Relaxed crystal structures

RhZrTe4 (P63/mmc), relaxed in r2SCAN+rVV10:
{"group": "P6_3/mmc", "cell": {"a": 3.894, "c": 25.522}, "sites": [["Rh", "2a", 0, 0, 0], ["Zr", "2c", "1/3", "2/3", 0.25], ["Te", "4e", 0, 0, 0.1775], ["Te", "4f", "1/3", "2/3", 0.5547]]}

RhZrTe4 (P-3m1), relaxed in r2SCAN+rVV10:
{"group": "P-3m1", "cell": {"a": 3.951, "c": 12.165}, "sites": [["Rh", "1a", 0, 0, 0], ["Zr", "1b", 0, 0, 0.5], ["Te", "2d", "1/3", "2/3", 0.1101], ["Te", "2d", "1/3", "2/3", 0.647]]}

RhZrTe4 (Pmn21), relaxed in r2SCAN+rVV10:
{"group": "Pmn2_1", "cell": {"a": 3.897, "b": 12.772, "c": 13.376}, "sites": [["Zr", "2a", 0, 0.0478, 0.004], ["Zr", "2a", 0, 0.2453, 0.501], ["Rh", "2a", 0, 0.5401, 0.0071], ["Rh", "2a", 0, 0.7361, 0.498], ["Te", "2a", 0, 0.0528, 0.3755], ["Te", "2a", 0, 0.2126, 0.8677], ["Te", "2a", 0, 0.3565, 0.0995], ["Te", "2a", 0, 0.409, 0.639], ["Te", "2a", 0, 0.5521, 0.4054], ["Te", "2a", 0, 0.6853, 0.8598], ["Te", "2a", 0, 0.856, 0.1326], ["Te", "2a", 0, 0.8818, 0.6437]]}

RhZrTe4 (P2/m), relaxed in r2SCAN+rVV10:
{"group": "P2/m", "cell": {"a": 11.722, "b": 4.017, "c": 6.912, "beta": 98.08}, "sites": [["Rh", "1a", 0, 0, 0], ["Rh", "1g", 0.5, 0, 0.5], ["Zr", "2n", 0.2606, 0.5, 0.5724], ["Te", "2m", 0.0954, 0, 0.3766], ["Te", "2n", 0.1344, 0.5, 0.918], ["Te", "2n", 0.3889, 0.5, 0.2704], ["Te", "2m", 0.3775, 0, 0.8065]]}

RhZrTe4 (P2/m), relaxed in r2SCAN+rVV10:
{"group": "P2/m", "cell": {"a": 12.082, "b": 3.975, "c": 7.112, "beta": 101.92}, "sites": [["Zr", "1a", 0, 0, 0], ["Zr", "1g", 0.5, 0, 0.5], ["Rh", "2n", 0.2368, 0.5, 0.5823], ["Te", "2m", 0.1093, 0, 0.4105], ["Te", "2n", 0.1345, 0.5, 0.8789], ["Te", "2n", 0.35, 0.5, 0.291], ["Te", "2m", 0.3636, 0, 0.7837]]}

RhZrTe4 (P2/c), relaxed in r2SCAN+rVV10:
{"group": "P2/c", "cell": {"a": 6.578, "b": 7.763, "c": 6.503, "beta": 86.2}, "sites": [["Rh", "2e", 0, 0.1595, 0.25], ["Zr", "2e", 0, 0.6053, 0.25], ["Te", "4g", 0.2213, 0.0972, 0.5745], ["Te", "4g", 0.2858, 0.6278, 0.5656]]}

RhZrTe4 (Pmn21), relaxed in r2SCAN+rVV10:
{"group": "Pmn2_1", "cell": {"a": 3.856, "b": 6.55, "c": 13.157}, "sites": [["Zr", "2a", 0, 0.0081, 0.004], ["Rh", "2a", 0, 0.3931, 0.5172], ["Te", "2a", 0, 0.7463, 0.62], ["Te", "2a", 0, 0.4232, 0.911], ["Te", "2a", 0, 0.715, 0.1539], ["Te", "2a", 0, 0.1186, 0.3606]]}

RhZrTe4 (P-3m1), relaxed in r2SCAN+rVV10:
{"group": "P-3m1", "cell": {"a": 3.953, "c": 157.61}, "sites": [["Rh", "1a", 0, 0, 0], ["Rh", "2c", 0, 0, 0.034], ["Rh", "2c", 0, 0, 0.0681], ["Rh", "2c", 0, 0, 0.1022], ["Rh", "2c", 0, 0, 0.1363], ["Rh", "2c", 0, 0, 0.1703], ["Rh", "2c", 0, 0, 0.2044], ["Zr", "1b", 0, 0, 0.5], ["Zr", "2c", 0, 0, 0.457], ["Zr", "2c", 0, 0, 0.4141], ["Zr", "2c", 0, 0, 0.3712], ["Zr", "2c", 0, 0, 0.3282], ["Zr", "2c", 0, 0, 0.2854], ["Zr", "2c", 0, 0, 0.2427], ["Te", "2d", "1/3", "2/3", 0.0086], ["Te", "2d", "1/3", "2/3", 0.0426], ["Te", "2d", "1/3", "2/3", 0.0767], ["Te", "2d", "1/3", "2/3", 0.1108], ["Te", "2d", "1/3", "2/3", 0.1449], ["Te", "2d", "1/3", "2/3", 0.1789], ["Te", "2d", "1/3", "2/3", 0.2127], ["Te", "2d", "1/3", "2/3", 0.2539], ["Te", "2d", "1/3", "2/3", 0.2967], ["Te", "2d", "1/3", "2/3", 0.3396], ["Te", "2d", "1/3", "2/3", 0.3825], ["Te", "2d", "1/3", "2/3", 0.4254], ["Te", "2d", "1/3", "2/3", 0.4684], ["Te", "2d", "1/3", "2/3", 0.5113], ["Te", "2d", "1/3", "2/3", 0.5543], ["Te", "2d", "1/3", "2/3", 0.5972], ["Te", "2d", "1/3", "2/3", 0.6402], ["Te", "2d", "1/3", "2/3", 0.6831], ["Te", "2d", "1/3", "2/3", 0.726], ["Te", "2d", "1/3", "2/3", 0.7688], ["Te", "2d", "1/3", "2/3", 0.8043], ["Te", "2d", "1/3", "2/3", 0.8383], ["Te", "2d", "1/3", "2/3", 0.8723], ["Te", "2d", "1/3", "2/3", 0.9064], ["Te", "2d", "1/3", "2/3", 0.9405], ["Te", "2d", "1/3", "2/3", 0.9745]]}

RhZrTe4 (P21/m), relaxed in r2SCAN+rVV10:
{"group": "P2_1/m", "cell": {"a": 11.95, "b": 4.006, "c": 7.02, "beta": 88.37}, "sites": [["Rh", "2e", 0.1283, 0.25, 0.0999], ["Zr", "2e", 0.3669, 0.75, 0.5978], ["Te", "2e", 0.0066, 0.25, 0.7968], ["Te", "2e", 0.2205, 0.25, 0.45], ["Te", "2e", 0.2502, 0.75, 0.9628], ["Te", "2e", 0.4889, 0.75, 0.2381]]}

RhZrTe4 (P21/m), relaxed in r2SCAN+rVV10:
{"group": "P2_1/m", "cell": {"a": 8.624, "b": 3.907, "c": 12.76, "beta": 129.01}, "sites": [["Rh", "2e", 0.0219, 0.25, 0.8715], ["Zr", "2e", 1.0164, 0.75, 0.6508], ["Te", "2e", 0.1895, 0.25, 0.1307], ["Te", "2e", 0.2826, 0.75, 0.9328], ["Te", "2e", 0.2703, 0.25, 0.6541], ["Te", "2e", 0.2612, 0.75, 0.3969]]}

RhZrTe4 (P2/m), relaxed in r2SCAN+rVV10:
{"group": "P2/m", "cell": {"a": 8.458, "b": 3.906, "c": 19.744, "beta": 129.13}, "sites": [["Rh", "1a", 0, 0, 0], ["Rh", "2n", 0.0585, 0.5, 0.837], ["Zr", "2m", 0.0452, 0, 0.693], ["Zr", "1f", 0, 0.5, 0.5], ["Te", "2n", 0.214, 0.5, 0.0028], ["Te", "2m", 0.1632, 0, 0.1665], ["Te", "2m", 0.3239, 0, 0.8742], ["Te", "2n", 0.301, 0.5, 0.6906], ["Te", "2n", 0.2375, 0.5, 0.3363], ["Te", "2m", 0.2539, 0, 0.5034]]}

RhZrTe4 (C2/m), relaxed in r2SCAN+rVV10:
{"group": "C2/m", "cell": {"a": 15.127, "b": 3.911, "c": 12.82, "beta": 119.97}, "sites": [["Rh", "4i", 0.2547, 0, 0.1409], ["Zr", "4i", 0.7469, 0, 0.3512], ["Te", "4i", 0.3477, 0, 0.0119], ["Te", "4i", 0.8869, 0, 0.2704], ["Te", "4i", 0.3795, 0, 0.5295], ["Te", "4i", 0.8963, 0, 0.8035]]}

RhZrTe4 (C2/m), relaxed in r2SCAN+rVV10:
{"group": "C2/m", "cell": {"a": 13.823, "b": 3.882, "c": 12.75, "beta": 99.98}, "sites": [["Rh", "4i", 0.2579, 0, 0.8632], ["Zr", "4i", 0.7536, 0, 0.647], ["Te", "4i", 0.3445, 0, 0.0658], ["Te", "4i", 0.8883, 0, 0.8375], ["Te", "4i", 0.3787, 0, 0.5654], ["Te", "4i", 0.8849, 0, 0.3099]]}

RhZrTe4 (P-3m1), relaxed in r2SCAN+rVV10:
{"group": "P-3m1", "cell": {"a": 3.953, "c": 96.921}, "sites": [["Rh", "2c", 0, 0, 0.0277], ["Rh", "2c", 0, 0, 0.0831], ["Rh", "2c", 0, 0, 0.1384], ["Rh", "2c", 0, 0, 0.1939], ["Zr", "2c", 0, 0, 0.2561], ["Zr", "2c", 0, 0, 0.3255], ["Zr", "2c", 0, 0, 0.3953], ["Zr", "2c", 0, 0, 0.4651], ["Te", "2d", "1/3", "2/3", 0.0137], ["Te", "2d", "1/3", "2/3", 0.0692], ["Te", "2d", "1/3", "2/3", 0.1245], ["Te", "2d", "1/3", "2/3", 0.1797], ["Te", "2d", "1/3", "2/3", 0.2375], ["Te", "2d", "1/3", "2/3", 0.3071], ["Te", "2d", "1/3", "2/3", 0.3768], ["Te", "2d", "1/3", "2/3", 0.4466], ["Te", "2d", "1/3", "2/3", 0.5165], ["Te", "2d", "1/3", "2/3", 0.5863], ["Te", "2d", "1/3", "2/3", 0.6561], ["Te", "2d", "1/3", "2/3", 0.7256], ["Te", "2d", "1/3", "2/3", 0.7926], ["Te", "2d", "1/3", "2/3", 0.8476], ["Te", "2d", "1/3", "2/3", 0.9029], ["Te", "2d", "1/3", "2/3", 0.9584]]}
